Relaxed point defects in AgC2N3 (P3121)

Each is one defect in a periodic cell, named by the atoms that it adds and removes. Nearby atoms may have rearranged, and its site needn't be the most stable one. Unless it was free, the lattice is the bulk crystal's, which may come from another functional.

Ag in place of one N atom (Ag22C42N62, charge -2), loosely relaxed in r2SCAN+rVV10:
126
Lattice="-8.5362 2.957 0 -6.829 -5.9141 0 -1.7072 -2.957 23.8032" pbc="T T T"
Ag -11.082 -0.739 0.045
Ag -9.398 -3.867 0.124
Ag -12.736 -3.829 0.133
Ag -7.385 -0.995 0.093
Ag -3.994 -0.949 0.1
Ag -9.184 2.069 0.057
N -12.874 -1.678 1.357
N -9.656 -1.467 1.479
N -8.132 -4.594 1.601
N -6.295 -1.625 1.726
N -4.648 1.321 1.679
N -8.093 1.386 1.701
N -2.927 -1.536 1.8
C -7.465 -4.598 2.579
C -12.767 -1.678 2.567
C -9.414 -1.648 2.62
C -11.143 -4.646 2.812
C -5.891 -1.595 2.831
C -7.728 1.265 2.814
C -2.553 -1.601 2.915
N -6.478 -4.714 3.378
N -8.984 -1.991 3.775
N -12.4 -1.708 3.76
N -5.28 -1.675 3.947
N -7.185 0.986 3.94
N -10.623 -4.862 3.958
N -1.965 -1.761 4.04
C -6.177 -4.257 4.566
C -13.24 -1.437 4.889
C -9.179 -1.412 4.905
C -10.997 -4.397 5.105
C -5.675 -1.297 5.108
C -7.492 1.44 5.108
C -2.358 -1.441 5.225
N -12.743 -1.299 6.049
N -9.247 -1.026 6.01
Ag -7.595 -3.75 6.067
N -14.498 -4.172 6.23
N -11.222 -4.079 6.216
N -5.901 -1.033 6.227
N -2.573 -1.211 6.361
Ag -5.816 -5.332 7.57
Ag -4.219 -3.036 7.723
Ag -9.885 -2.944 7.669
Ag -8.775 -5.516 7.8
Ag -9.115 0.024 7.805
Ag -5.841 0.124 7.93
Ag -7.366 -3.255 8.645
N -10.775 -2.009 9.508
N -4.056 -2.091 9.583
N -9.13 1.012 9.616
N -5.658 -5.067 9.793
N -12.593 -4.874 9.754
N -9.346 -5.174 9.962
N -7.204 -1.764 10.124
C -10.758 -1.597 10.606
C -4.065 -1.698 10.687
C -9.131 1.432 10.707
C -12.505 -4.466 10.843
C -5.654 -4.606 10.872
C -9.213 -4.617 10.983
C -7.331 -1.309 11.191
N -3.984 -1.126 11.839
N -10.658 -0.998 11.75
N -7.333 -6.852 11.852
N -5.552 -3.991 12.004
N -12.302 -3.907 11.989
N -9.003 -3.932 12.071
N -7.388 -0.661 12.305
C -11.118 -1.339 12.891
C -7.813 -7.243 12.971
C -4.425 -1.457 12.988
C -6.074 -4.322 13.121
C -12.844 -4.191 13.11
C -9.481 -4.277 13.205
C -7.804 -1.156 13.403
N -11.443 -1.491 14.013
N -8.158 -7.458 14.075
N -4.732 -1.586 14.119
N -6.446 -4.479 14.227
N -13.222 -4.306 14.219
N -9.824 -4.478 14.313
N -8.1 -1.475 14.496
Ag -12.479 -1.935 15.745
Ag -2.377 -2.036 15.791
Ag -10.969 -5.047 15.92
Ag -7.519 -5.028 15.892
Ag -14.325 -4.847 15.88
Ag -5.735 -2.096 15.866
Ag -9.319 -2.083 16.021
N -13.456 -2.459 17.503
N -15.271 -5.488 17.601
N -3.251 -2.492 17.61
N -11.922 -5.547 17.66
N -8.457 -5.516 17.651
N -6.682 -2.571 17.658
N -10.203 -2.639 17.765
C -5.326 -5.625 18.585
C -8.839 -5.683 18.745
C -3.619 -2.703 18.704
C -8.802 0.242 18.703
C -12.296 -5.727 18.756
C -7.043 -2.765 18.758
C -10.564 -2.798 18.866
N -5.94 -5.852 19.689
N -4.196 -2.928 19.829
N -9.377 0.053 19.835
N -12.881 -5.924 19.88
N -9.43 -5.857 19.873
N -7.608 -2.966 19.895
N -11.134 -2.97 20.002
C -13.925 -3.104 20.837
C -12.302 -6.097 21.016
C -8.852 -6.097 20.998
C -7.019 -3.189 21.019
C -3.631 -3.134 20.967
C -8.807 -0.246 20.952
C -10.522 -3.183 21.113
N -13.562 -3.307 21.93
N -8.441 -0.527 22.028
N -11.92 -6.262 22.109
N -8.481 -6.309 22.088
N -6.632 -3.399 22.105
N -3.273 -3.334 22.064
N -10.102 -3.371 22.189
Ag -7.432 -6.896 23.771

Ag in place of one N atom (Ag22C42N62, charge +1, atomic moments summing to 0.7 μB), loosely relaxed in r2SCAN+rVV10:
126
Lattice="-8.5362 2.957 0 -6.829 -5.9141 0 -1.7072 -2.957 23.8032" pbc="T T T"
Ag -8.784 -3.986 0.351
N -8.152 1.544 1.647
N -11.479 -4.426 1.735
N -13.312 -1.454 1.664
N -6.488 -1.474 1.669
N -9.884 -1.416 1.728
N -3.03 -1.445 1.806
N -8.06 -4.447 2.265
C -7.855 1.231 2.734
C -11.215 -4.696 2.843
C -13.031 -1.748 2.76
C -9.642 -1.675 2.844
C -6.14 -1.716 2.76
C -2.69 -1.655 2.905
C -7.884 -4.462 3.431
N -12.666 -2.232 3.896
N -5.665 -2.102 3.892
N -7.466 0.766 3.871
N -9.331 -2.122 4.007
N -2.201 -2.011 4.043
N -4.009 0.774 3.991
N -7.512 -4.673 4.647
C -12.682 -1.643 5.034
C -5.87 -1.567 5.036
C -7.588 1.352 4.999
C -10.996 -4.574 5.124
C -9.324 -1.514 5.126
C -2.46 -1.519 5.196
C -7.568 -4.363 5.855
N -14.46 -4.172 6.116
N -12.662 -1.26 6.146
N -5.972 -1.183 6.147
N -11.08 -4.205 6.238
N -9.252 -1.151 6.243
N -2.595 -1.201 6.321
Ag -6.319 -5.171 7.405
Ag -8.122 -3.166 7.524
Ag -6.296 0.805 7.593
Ag -9.139 0.072 7.871
Ag -9.249 -5.996 8.048
Ag -3.425 -3.452 8.016
Ag -10.954 -3.244 8.074
Ag -5.683 -1.859 8.182
N -5.662 -4.958 9.442
N -7.708 -2.068 9.402
N -12.609 -5.002 9.628
N -4.016 -1.999 9.632
N -9.226 1.163 9.588
N -10.916 -1.925 9.65
N -9.271 -4.853 9.766
C -5.721 -4.531 10.538
C -7.646 -1.658 10.511
C -12.609 -4.543 10.711
C -4.015 -1.577 10.736
C -9.151 1.527 10.701
C -10.874 -1.514 10.752
C -9.268 -4.486 10.883
N -7.484 -1.059 11.623
N -5.659 -3.919 11.666
N -7.286 -6.791 11.843
N -12.476 -3.943 11.837
N -3.904 -0.984 11.858
N -10.742 -0.901 11.862
N -9.178 -3.915 12.024
C -6.108 -4.282 12.815
C -7.883 -1.378 12.805
C -7.787 -7.171 12.965
C -12.971 -4.312 12.967
C -11.232 -1.274 12.993
C -4.423 -1.345 12.982
C -9.647 -4.31 13.155
N -6.448 -4.46 13.922
N -8.179 -1.523 13.928
N -8.165 -7.39 14.049
N -13.347 -4.525 14.054
N -11.599 -1.496 14.079
N -4.826 -1.545 14.06
N -10 -4.539 14.249
Ag -7.277 -4.906 15.751
Ag -12.497 -2.005 15.837
Ag -8.975 -1.975 15.774
Ag -2.189 -1.985 15.839
Ag -14.156 -5.012 15.864
Ag -5.683 -1.983 15.865
Ag -10.888 -5.041 16.052
N -8.222 -5.452 17.492
N -3.131 -2.555 17.549
N -9.935 -2.546 17.498
N -15.057 -5.504 17.623
N -13.401 -2.554 17.564
N -6.559 -2.501 17.624
N -11.708 -5.544 17.875
C -8.575 -5.655 18.593
C -10.314 -2.694 18.6
C -3.516 -2.719 18.644
C -15.438 -5.698 18.714
C -13.759 -2.757 18.66
C -6.918 -2.709 18.719
C -11.969 -5.723 19.005
N -9.138 -5.881 19.723
N -10.896 -2.85 19.733
N -5.787 -5.953 19.787
N -4.101 -2.9 19.772
N -9.191 0.003 19.839
N -7.481 -2.941 19.851
N -12.443 -5.903 20.185
C -8.573 -6.067 20.859
C -13.744 -3.134 20.923
C -10.339 -3.102 20.863
C -3.523 -3.112 20.9
C -6.895 -3.122 20.978
C -8.626 -0.186 20.975
C -11.844 -6.139 21.294
N -8.219 -6.233 21.964
N -13.373 -3.265 22.028
N -9.989 -3.321 21.961
N -3.15 -3.303 21.993
N -15.099 -6.269 22.08
N -6.514 -3.287 22.076
N -11.465 -6.341 22.392
Ag -7.342 -6.837 23.688
Ag -9.048 -3.934 23.67
Ag -12.427 -3.817 23.745
Ag -10.753 -0.869 23.705
Ag -14.082 -6.875 23.753
Ag -5.539 -3.909 23.773

Ag in place of one N atom (Ag22C42N62, charge -1, atomic moments summing to 0.6 μB), loosely relaxed in r2SCAN+rVV10:
126
Lattice="-8.5362 2.957 0 -6.829 -5.9141 0 -1.7072 -2.957 23.8032" pbc="T T T"
Ag -7.44 -0.935 0.014
Ag -5.587 -3.975 0.142
Ag -9.153 -3.867 0.066
Ag -12.575 -3.791 0.101
Ag -11.014 -0.937 0.123
Ag -8.99 2.135 0.148
N -12.831 -1.469 1.689
N -6.325 -1.464 1.663
N -9.626 -1.388 1.661
N -2.897 -1.418 1.704
N -8.171 -4.49 1.759
N -11.537 -4.378 1.799
N -8.009 1.514 1.859
C -7.45 -4.499 2.711
C -9.342 -1.619 2.778
C -5.917 -1.558 2.759
C -2.53 -1.619 2.799
C -11.22 -4.562 2.911
C -12.801 -1.6 2.885
C -7.716 1.36 2.986
N -6.554 -4.63 3.568
N -8.893 -2.007 3.918
N -1.977 -1.93 3.914
N -5.314 -1.748 3.872
N -10.858 -4.987 4.065
N -12.494 -1.748 4.103
N -7.26 1.013 4.131
C -6.26 -4.432 4.86
C -5.639 -1.352 5.037
C -10.566 -4.406 5.149
C -9.082 -1.459 5.063
C -2.31 -1.548 5.09
C -13.368 -1.551 5.183
C -7.5 1.42 5.323
Ag -8.007 -4.322 5.976
N -10.237 -4.061 6.244
N -2.497 -1.29 6.223
N -9.16 -1.127 6.187
N -5.807 -1.082 6.174
N -12.913 -1.509 6.406
N -7.602 1.629 6.484
Ag -11.219 -2.414 7.503
Ag -6.939 -2.555 7.73
Ag -6.002 -5.28 7.771
Ag -5.827 0.248 7.788
Ag -4.175 -2.986 7.861
Ag -9.173 -6.132 8
Ag -9.181 -0.036 7.964
N -9.282 -4.873 9.632
N -12.656 -4.72 9.604
N -10.876 -1.972 9.603
N -7.608 -1.807 9.633
N -4.121 -1.848 9.589
N -9.301 1.084 9.706
N -6.057 -4.934 9.866
C -9.251 -4.434 10.715
C -12.653 -4.344 10.711
C -10.917 -1.519 10.683
C -4.131 -1.469 10.7
C -7.545 -1.407 10.733
C -9.279 1.482 10.808
C -5.951 -4.438 10.919
N -9.145 -3.824 11.847
N -10.856 -0.894 11.813
N -4.034 -0.887 11.84
N -12.551 -3.79 11.868
N -7.421 -0.828 11.877
N -7.475 -6.809 11.951
N -5.769 -3.811 12.037
C -11.299 -1.288 12.948
C -13.023 -4.201 12.985
C -9.605 -4.23 12.973
C -4.493 -1.267 12.975
C -7.881 -1.249 12.998
C -7.938 -7.221 13.072
C -6.225 -4.206 13.168
N -9.95 -4.465 14.07
N -13.371 -4.433 14.082
N -11.629 -1.496 14.056
N -8.221 -1.493 14.093
N -4.828 -1.462 14.081
N -8.28 -7.456 14.17
N -6.557 -4.444 14.269
Ag -14.254 -5.007 15.837
Ag -10.837 -5.007 15.84
Ag -9.151 -2.057 15.825
Ag -12.537 -2.035 15.808
Ag -5.704 -2.02 15.846
Ag -2.367 -2.093 15.914
Ag -7.528 -5.045 15.969
N -15.123 -5.578 17.602
N -11.699 -5.554 17.623
N -13.432 -2.597 17.568
N -10.009 -2.614 17.592
N -6.578 -2.613 17.608
N -8.369 -5.62 17.738
N -3.208 -2.624 17.699
C -12.07 -5.763 18.715
C -13.797 -2.797 18.664
C -10.388 -2.804 18.685
C -6.961 -2.802 18.699
C -8.659 0.153 18.701
C -8.705 -5.805 18.846
C -3.556 -2.83 18.799
N -12.65 -5.997 19.836
N -5.833 -5.976 19.792
N -10.974 -3.015 19.806
N -7.546 -3.008 19.824
N -9.23 -0.043 19.834
N -4.108 -3.057 19.936
N -9.253 -6.006 19.989
C -13.784 -3.208 20.924
C -10.404 -3.212 20.944
C -12.097 -6.178 20.983
C -6.972 -3.228 20.954
C -8.648 -0.277 20.957
C -8.664 -6.218 21.112
C -3.506 -3.233 21.059
N -13.394 -3.389 22.013
N -10.032 -3.399 22.037
N -6.601 -3.434 22.045
N -8.267 -0.501 22.041
N -11.751 -6.358 22.087
N -3.109 -3.409 22.148
N -8.29 -6.414 22.205
Ag -5.611 -3.907 23.778

Ag in place of one N atom (Ag22C42N62, charge -3, atomic moments summing to 0.6 μB), loosely relaxed in r2SCAN+rVV10:
126
Lattice="-8.5362 2.957 0 -6.829 -5.9141 0 -1.7072 -2.957 23.8032" pbc="T T T"
Ag -9.324 -3.718 0.087
Ag -7.45 -0.938 0.111
Ag -11.22 -0.518 0.079
Ag -12.873 -3.64 0.218
Ag -3.995 -0.738 0.169
Ag -9.148 2.148 0.215
N -7.855 -4.562 1.275
N -12.844 -1.574 1.398
N -9.674 -1.38 1.39
N -11.419 -4.494 1.634
N -6.211 -1.528 1.661
N -2.845 -1.421 1.808
N -7.982 1.336 1.827
C -7.352 -4.534 2.389
C -9.412 -1.532 2.533
C -12.796 -1.567 2.618
C -11.108 -4.548 2.775
C -5.868 -1.542 2.788
C -2.505 -1.479 2.937
C -7.675 1.332 2.969
N -6.552 -4.611 3.316
N -8.94 -1.827 3.684
N -12.474 -1.581 3.821
N -10.588 -4.729 3.929
N -5.288 -1.605 3.92
N -1.944 -1.636 4.073
N -7.146 1.172 4.122
C -6.271 -4.411 4.615
C -9.271 -1.334 4.825
C -4.845 -4.421 4.94
C -11.085 -4.438 5.083
C -5.747 -1.377 5.093
C -2.36 -1.326 5.251
C -7.548 1.478 5.305
N -9.463 -0.995 5.93
Ag -7.773 -3.882 5.977
N -12.897 -1.378 6.132
N -11.393 -4.246 6.203
N -6.019 -1.204 6.221
N -2.607 -1.11 6.383
N -7.766 1.638 6.454
Ag -10.06 -2.921 7.541
Ag -5.838 -5.159 7.61
Ag -4.085 -3.012 7.719
Ag -9.035 -0.171 7.831
Ag -5.88 0.128 7.831
Ag -8.872 -5.444 7.894
Ag -7.528 -2.971 8.429
N -10.944 -2.063 9.48
N -3.871 -2.048 9.569
N -12.53 -4.957 9.716
N -9.036 0.814 9.692
N -5.809 -5.174 9.791
N -9.171 -5.18 10.059
N -6.953 -1.943 10.202
C -10.854 -1.652 10.575
C -3.947 -1.688 10.68
C -12.461 -4.549 10.806
C -9.075 1.278 10.763
C -5.694 -4.707 10.857
C -9.108 -4.598 11.07
C -7.203 -1.431 11.221
N -10.677 -1.063 11.717
N -3.931 -1.137 11.848
N -7.32 -6.968 11.894
N -5.468 -4.123 11.992
N -12.27 -3.993 11.958
N -8.974 -3.891 12.157
N -7.386 -0.736 12.294
C -11.104 -1.404 12.868
C -7.806 -7.34 13.014
C -4.384 -1.502 12.979
C -6.016 -4.391 13.111
C -12.825 -4.26 13.074
C -9.461 -4.282 13.271
C -7.775 -1.212 13.408
N -11.388 -1.567 14
N -8.16 -7.528 14.122
N -4.713 -1.658 14.102
N -6.394 -4.504 14.221
N -13.213 -4.359 14.182
N -9.819 -4.533 14.364
N -8.059 -1.498 14.513
Ag -12.446 -1.976 15.717
Ag -2.391 -2.112 15.836
Ag -11.003 -5.103 15.934
Ag -7.493 -5.051 15.868
Ag -14.31 -4.874 15.861
Ag -5.697 -2.153 15.867
Ag -9.293 -2.098 16.028
N -13.454 -2.5 17.449
N -8.492 -5.552 17.585
N -15.272 -5.51 17.582
N -11.957 -5.595 17.669
N -10.202 -2.69 17.74
N -6.656 -2.616 17.661
N -3.262 -2.546 17.661
C -5.338 -5.638 18.531
C -8.86 -5.7 18.689
C -8.802 0.212 18.685
C -12.335 -5.755 18.766
C -10.577 -2.835 18.84
C -7.026 -2.791 18.762
C -3.609 -2.738 18.766
N -5.965 -5.845 19.63
N -9.436 -5.856 19.824
N -9.382 0.008 19.808
N -12.931 -5.945 19.882
N -7.6 -2.979 19.895
N -4.169 -2.935 19.902
N -11.16 -2.997 19.968
C -13.946 -3.049 20.788
C -8.816 -6.079 20.936
C -8.821 -0.262 20.941
C -12.37 -6.045 21.039
C -3.59 -3.171 21.034
C -7.014 -3.141 21.034
C -10.549 -3.204 21.086
N -13.562 -3.207 21.879
N -8.385 -6.279 22.005
N -8.463 -0.527 22.023
N -12.018 -6.143 22.149
N -3.214 -3.403 22.118
N -6.623 -3.3 22.126
N -10.118 -3.392 22.154
Ag -7.464 -6.804 23.796

C in place of one N atom (Ag21C43N62, charge -1), loosely relaxed in r2SCAN+rVV10:
126
Lattice="-8.5362 2.957 0 -6.829 -5.9141 0 -1.7072 -2.957 23.8032" pbc="T T T"
N -11.569 -4.459 1.717
N -9.827 -1.536 1.711
N -6.419 -1.516 1.728
N -8.168 1.431 1.73
N -8.141 -4.475 1.752
N -13.285 -1.53 1.761
N -3.023 -1.516 1.769
C -11.214 -4.675 2.811
C -7.785 -4.688 2.846
C -9.486 -1.733 2.814
C -6.067 -1.732 2.822
C -7.8 1.224 2.823
C -12.919 -1.731 2.855
C -2.664 -1.724 2.864
N -10.743 -5.058 3.947
N -7.314 -5.07 3.981
N -12.438 -2.105 3.99
N -9.02 -2.105 3.955
N -5.601 -2.117 3.959
N -2.188 -2.101 4.002
N -7.313 0.849 3.953
C -7.414 -4.455 5.102
C -10.839 -4.448 5.071
C -12.54 -1.493 5.112
C -9.126 -1.497 5.08
C -5.706 -1.504 5.081
C -2.297 -1.486 5.121
C -7.418 1.454 5.08
N -14.257 -4.044 6.176
N -10.845 -4.032 6.168
N -7.424 -4.03 6.196
N -12.55 -1.074 6.208
N -9.141 -1.079 6.175
N -5.723 -1.083 6.175
N -2.311 -1.062 6.215
Ag -14.24 -2.973 7.925
Ag -10.829 -2.966 7.929
Ag -7.413 -2.954 7.943
Ag -3.993 -2.94 7.95
Ag -9.124 -0.01 7.927
Ag -5.706 -0.018 7.924
Ag -9.129 -5.889 7.954
N -12.546 -4.845 9.66
N -9.136 -4.826 9.704
N -5.719 -4.839 9.664
N -10.846 -1.888 9.683
N -7.431 -1.88 9.69
N -4.006 -1.873 9.703
N -9.136 1.073 9.674
C -12.534 -4.422 10.754
C -9.125 -4.409 10.8
C -5.709 -4.419 10.759
C -10.831 -1.47 10.779
C -7.414 -1.457 10.784
C -4.001 -1.459 10.8
C -9.121 1.496 10.768
N -7.309 -6.759 11.887
N -12.428 -3.807 11.873
N -9.022 -3.802 11.925
N -5.609 -3.807 11.882
N -10.726 -0.858 11.901
N -3.904 -0.854 11.927
N -7.303 -0.842 11.904
C -7.777 -7.138 13.026
C -12.903 -4.185 13.011
C -6.091 -4.183 13.016
C -11.19 -1.225 13.045
C -7.773 -1.215 13.044
C -9.507 -4.183 13.056
C -4.38 -1.245 13.057
N -8.133 -7.346 14.121
N -13.265 -4.397 14.104
N -9.873 -4.397 14.147
N -6.459 -4.387 14.108
N -4.739 -1.468 14.149
N -11.531 -1.416 14.15
N -8.126 -1.423 14.14
Ag -10.784 -4.878 15.924
Ag -5.651 -2.004 15.912
Ag -12.456 -1.888 15.92
Ag -9.03 -1.897 15.923
Ag -2.175 -1.928 15.914
Ag -7.239 -4.884 15.968
Ag -14.073 -4.639 16.034
N -13.627 -2.636 17.453
N -15.224 -5.587 17.555
N -11.791 -5.49 17.621
N -8.436 -5.468 17.582
N -6.628 -2.565 17.641
N -10.063 -2.545 17.596
N -3.216 -2.518 17.604
C -5.361 -5.725 18.622
C -12.142 -5.705 18.72
C -8.727 -5.682 18.701
C -10.411 -2.748 18.699
C -6.996 -2.743 18.74
C -3.577 -2.713 18.703
C -8.728 0.179 18.673
N -12.695 -5.967 19.847
N -9.286 -5.91 19.835
C -5.81 -5.905 19.834
N -10.964 -2.974 19.831
N -4.145 -2.901 19.835
N -9.295 -0.05 19.804
N -7.579 -2.906 19.869
C -8.72 -0.212 20.938
C -12.118 -6.148 20.975
C -8.722 -6.145 20.965
C -10.403 -3.188 20.961
C -3.587 -3.182 20.954
C -13.897 -3.137 21.044
C -7.017 -3.134 21.004
N -15.192 -6.299 22.042
N -3.23 -3.416 22.047
N -8.429 -6.364 22.083
N -11.748 -6.335 22.072
N -10.05 -3.385 22.063
N -6.686 -3.281 22.122
N -13.631 -3.274 22.213
Ag -7.211 -6.953 23.687
Ag -5.539 -4.213 23.65
Ag -12.46 -4.019 23.746
Ag -9.01 -3.991 23.744
Ag -7.347 -1.003 23.736
Ag -10.728 -6.913 23.773
Ag -10.805 -1.038 23.773

One interstitial N atom (Ag21C42N64, charge +3), loosely relaxed in r2SCAN+rVV10:
127
Lattice="-8.5366 2.9572 0 -6.8293 -5.9143 0 -1.7073 -2.9572 23.8001" pbc="T T T"
Ag -7.468 -1.117 0.062
Ag -3.596 -0.676 0.05
N -13.422 -2.194 0.803
N -6.077 -1.931 1.466
N -4.779 1.26 1.52
N -7.998 -4.506 1.667
N -10.073 -1.653 1.699
N -2.783 -1.619 1.729
N -8.114 1.118 1.654
N -13.129 -2.109 1.998
C -11.2 -4.758 2.622
C -5.894 -2.021 2.636
C -7.71 -4.732 2.783
C -9.593 -1.793 2.765
C -7.717 1.076 2.763
C -2.535 -1.818 2.862
C -12.922 -2.004 3.174
N -10.65 -5.053 3.733
N -5.624 -2.325 3.839
N -7.291 -5.147 3.927
N -9.023 -2.125 3.864
N -7.129 0.88 3.883
N -10.721 0.734 4.027
N -12.38 -2.062 4.29
C -10.803 -4.541 4.903
C -5.674 -1.646 4.932
C -9.113 -1.552 5.014
C -7.385 1.39 5.036
C -7.415 -4.532 5.056
C -2.297 -1.582 5.139
C -12.542 -1.533 5.441
N -10.845 -4.16 6.01
N -5.686 -1.174 6.001
N -14.291 -4.095 6.125
N -7.443 -4.099 6.144
N -9.096 -1.151 6.115
N -2.341 -1.133 6.22
N -12.566 -1.103 6.529
Ag -5.717 -0.223 7.814
Ag -10.772 -3.252 7.868
Ag -7.479 -3.082 7.939
Ag -9.108 -0.194 7.937
Ag -9.251 -6.019 7.995
Ag -14.445 -3.209 7.979
Ag -4.079 -3.003 8.259
N -12.7 -4.913 9.463
N -10.967 -1.922 9.467
N -5.892 -4.881 9.61
N -9.257 1.052 9.581
N -9.318 -4.867 9.698
N -7.594 -1.931 9.654
N -4.159 -1.791 9.887
C -12.645 -4.501 10.564
C -10.892 -1.551 10.583
C -5.83 -4.502 10.723
C -9.247 1.412 10.702
C -9.259 -4.475 10.805
C -7.527 -1.563 10.769
C -4.139 -1.423 11
N -12.51 -3.891 11.681
N -10.735 -0.975 11.714
N -7.468 -6.875 11.838
N -9.107 -3.891 11.935
N -5.675 -3.925 11.855
N -7.361 -1.006 11.911
N -4.035 -0.855 12.144
C -12.933 -4.268 12.835
C -11.213 -1.34 12.85
C -7.866 -7.293 12.985
C -6.125 -4.305 12.995
C -7.848 -1.36 13.046
C -9.552 -4.261 13.08
C -4.47 -1.293 13.267
N -13.243 -4.474 13.946
N -11.564 -1.543 13.948
N -8.146 -7.538 14.098
N -6.442 -4.527 14.102
N -8.209 -1.545 14.148
N -9.859 -4.469 14.194
N -4.784 -1.567 14.365
Ag -14.171 -4.932 15.721
Ag -12.436 -2.004 15.724
Ag -7.431 -4.998 15.823
Ag -2.324 -2.096 15.838
Ag -10.913 -4.891 15.902
Ag -9.097 -2.008 15.946
Ag -5.841 -2.101 16.049
N -15.08 -5.376 17.513
N -13.289 -2.403 17.529
N -8.338 -5.459 17.592
N -11.777 -5.392 17.686
N -3.205 -2.432 17.667
N -9.911 -2.445 17.783
N -6.655 -2.554 17.868
C -15.468 -5.464 18.614
C -5.16 -5.546 18.61
C -8.746 -5.592 18.681
C -12.143 -5.586 18.781
C -3.543 -2.628 18.771
C -10.322 -2.592 18.869
C -6.988 -2.745 18.97
N -5.76 -5.749 19.728
N -9.34 -5.741 19.813
N -16.038 -5.51 19.768
N -12.708 -5.818 19.916
N -4.084 -2.858 19.917
N -10.932 -2.755 19.992
N -7.51 -3.022 20.119
C -15.54 -5.919 20.871
C -13.821 -2.943 20.894
C -8.773 -5.822 20.956
C -12.151 -5.9 21.062
C -3.516 -2.919 21.059
C -10.471 -2.936 21.164
C -6.982 -2.899 21.261
N -13.585 -3.065 22.049
N -8.454 -0.391 21.952
N -8.432 -5.895 22.086
N -11.829 -5.975 22.198
N -3.181 -2.964 22.192
N -10.257 -3.068 22.323
N -6.659 -2.827 22.406
Ag -6.801 -6.206 23.578
Ag -12.384 -3.829 23.634
Ag -7.416 -0.974 23.615
Ag -10.58 -6.778 23.698
Ag -10.69 -0.907 23.791

One interstitial C atom (Ag21C43N63, charge +4), loosely relaxed in r2SCAN+rVV10:
127
Lattice="-8.5366 2.9572 0 -6.8293 -5.9143 0 -1.7073 -2.9572 23.8001" pbc="T T T"
Ag -7.338 -0.888 0.034
Ag -9.033 -3.609 0.131
C -14.106 -3.026 1.079
N -11.426 -4.405 1.405
N -6.015 -1.562 1.505
N -13.397 -1.908 1.572
N -2.541 -1.271 1.647
N -9.648 -1.24 1.595
N -7.972 -4.257 1.785
N -7.624 1.981 2.022
C -11.223 -4.67 2.541
C -12.976 -1.788 2.72
C -5.928 -1.757 2.673
C -9.44 -1.569 2.709
C -2.441 -1.557 2.784
C -7.723 -4.545 2.897
C -7.584 1.576 3.149
N -4.094 0.812 3.703
N -9.143 -2.093 3.839
N -12.387 -1.71 3.78
N -5.793 -2.174 3.865
N -7.32 -5.026 4.023
N -2.266 -2.05 3.96
N -7.595 0.932 4.21
C -10.967 -4.473 4.832
C -9.219 -1.54 4.999
C -5.762 -1.535 4.983
C -12.54 -1.289 4.998
C -2.349 -1.429 5.085
C -7.432 -4.429 5.167
C -7.548 1.441 5.408
N -10.988 -4.035 5.917
N -9.25 -1.176 6.112
N -5.731 -1.107 6.07
N -12.58 -0.989 6.122
N -2.391 -1.021 6.183
N -7.469 -4.01 6.258
N -14.343 -4.067 6.497
Ag -10.88 -3.179 7.797
Ag -9.253 -0.252 7.933
Ag -5.669 -0.248 7.923
Ag -9.279 -5.939 7.972
Ag -4.104 -3.119 8.033
Ag -7.509 -3.016 8.043
Ag -14.287 -3.037 8.283
N -10.948 -2.003 9.502
N -12.691 -4.912 9.553
N -9.247 1.03 9.55
N -9.282 -4.9 9.735
N -4.141 -1.955 9.753
N -7.537 -1.93 9.774
N -5.778 -4.731 9.899
C -10.918 -1.608 10.61
C -12.558 -4.524 10.656
C -9.17 1.421 10.656
C -9.216 -4.529 10.847
C -4.121 -1.581 10.866
C -7.546 -1.537 10.878
C -5.798 -4.414 11.029
N -10.827 -1.001 11.736
N -7.31 -6.861 11.785
N -12.346 -3.949 11.781
N -9.057 -3.977 11.996
N -4.032 -0.998 12.007
N -7.488 -0.945 12.017
N -5.749 -3.876 12.193
C -7.711 -7.298 12.923
C -12.811 -4.318 12.921
C -11.166 -1.425 12.899
C -9.494 -4.394 13.127
C -7.817 -1.424 13.157
C -4.406 -1.406 13.159
C -6.124 -4.368 13.314
N -7.979 -7.583 14.029
N -13.152 -4.522 14.022
N -11.391 -1.672 14.027
N -9.822 -4.633 14.23
N -8.041 -1.723 14.277
N -4.638 -1.644 14.294
N -6.378 -4.687 14.42
Ag -2.296 -2.112 15.649
Ag -14.111 -5.093 15.712
Ag -12.448 -2.2 15.721
Ag -9.256 -2.277 15.886
Ag -5.97 -2.011 15.859
Ag -10.762 -5.157 15.979
Ag -7.547 -5.248 16.039
N -3.265 -2.711 17.333
N -15.122 -5.606 17.399
N -13.392 -2.661 17.501
N -11.701 -5.682 17.73
N -10.071 -2.707 17.74
N -6.753 -2.641 17.688
N -8.402 -5.688 17.849
C -3.639 -2.778 18.441
C -8.701 0.139 18.481
C -13.771 -2.841 18.595
C -12.082 -5.786 18.833
C -10.435 -2.812 18.848
C -7.039 -2.817 18.808
C -8.739 -5.817 18.963
N -4.198 -2.845 19.596
N -9.285 -0.049 19.614
N -5.806 -6.04 19.721
N -12.661 -5.951 19.971
N -7.495 -3.094 19.985
N -10.991 -2.947 20.003
N -9.282 -5.933 20.125
C -3.635 -2.997 20.727
C -8.691 -0.094 20.744
C -13.874 -3.043 20.902
C -12.119 -5.924 21.129
C -10.429 -2.946 21.149
C -6.939 -2.909 21.111
C -8.743 -6.166 21.255
N -15.129 -5.979 21.859
N -3.309 -3.163 21.85
N -13.639 -3.037 22.063
N -6.577 -2.791 22.242
N -11.801 -5.898 22.266
N -10.1 -2.928 22.285
N -8.432 -6.392 22.381
Ag -1.887 -2.828 23.34
Ag -7.553 -1.143 23.522
Ag -12.341 -3.59 23.629
Ag -4.96 -3.474 23.595
Ag -6.65 -5.772 23.708
